Relaxed crystal structures

LuNi2B2 (I4/mmm), relaxed in r2SCAN:
{"group": "I4/mmm", "cell": {"a": 3.498, "c": 8.758}, "sites": [["Lu", "2a", 0, 0, 0], ["Ni", "4d", 0, 0.5, 0.25], ["B", "4e", 0, 0, 0.3917]]}

YRu2B2 (I4/mmm), relaxed in r2SCAN:
{"group": "I4/mmm", "cell": {"a": 3.987, "c": 9.27}, "sites": [["Y", "2a", 0, 0, 0], ["Ru", "4d", 0, 0.5, 0.25], ["B", "4e", 0, 0, 0.3208]]}

LuRu2B2 (I4/mmm), relaxed in r2SCAN:
{"group": "I4/mmm", "cell": {"a": 3.973, "c": 8.983}, "sites": [["Lu", "2a", 0, 0, 0], ["Ru", "4d", 0, 0.5, 0.25], ["B", "4e", 0, 0, 0.3247]]}

ScRu2B2 (I4/mmm), relaxed in r2SCAN:
{"group": "I4/mmm", "cell": {"a": 3.955, "c": 8.587}, "sites": [["Sc", "2a", 0, 0, 0], ["Ru", "4d", 0, 0.5, 0.25], ["B", "4e", 0, 0, 0.329]]}

LiIr2B2 (I4/mmm), relaxed in r2SCAN:
{"group": "I4/mmm", "cell": {"a": 3.757, "c": 8.112}, "sites": [["Li", "2a", 0, 0, 0], ["Ir", "4d", 0, 0.5, 0.25], ["B", "4e", 0, 0, 0.3872]]}

LiRu2B2 (I4/mmm), relaxed in r2SCAN:
{"group": "I4/mmm", "cell": {"a": 3.895, "c": 9.114}, "sites": [["Li", "2a", 0, 0, 0], ["Ru", "4d", 0, 0.5, 0.25], ["B", "4e", 0, 0, 0.3251]]}

LiPt2B2 (I4/mmm), relaxed in r2SCAN:
{"group": "I4/mmm", "cell": {"a": 3.821, "c": 8.025}, "sites": [["Li", "2a", 0, 0, 0], ["Pt", "4d", 0, 0.5, 0.25], ["B", "4e", 0, 0, 0.392]]}

LiPd2B2 (I4/mmm), relaxed in r2SCAN:
{"group": "I4/mmm", "cell": {"a": 3.928, "c": 7.392}, "sites": [["Li", "2a", 0, 0, 0], ["Pd", "4d", 0, 0.5, 0.25], ["B", "4e", 0, 0, 0.3852]]}
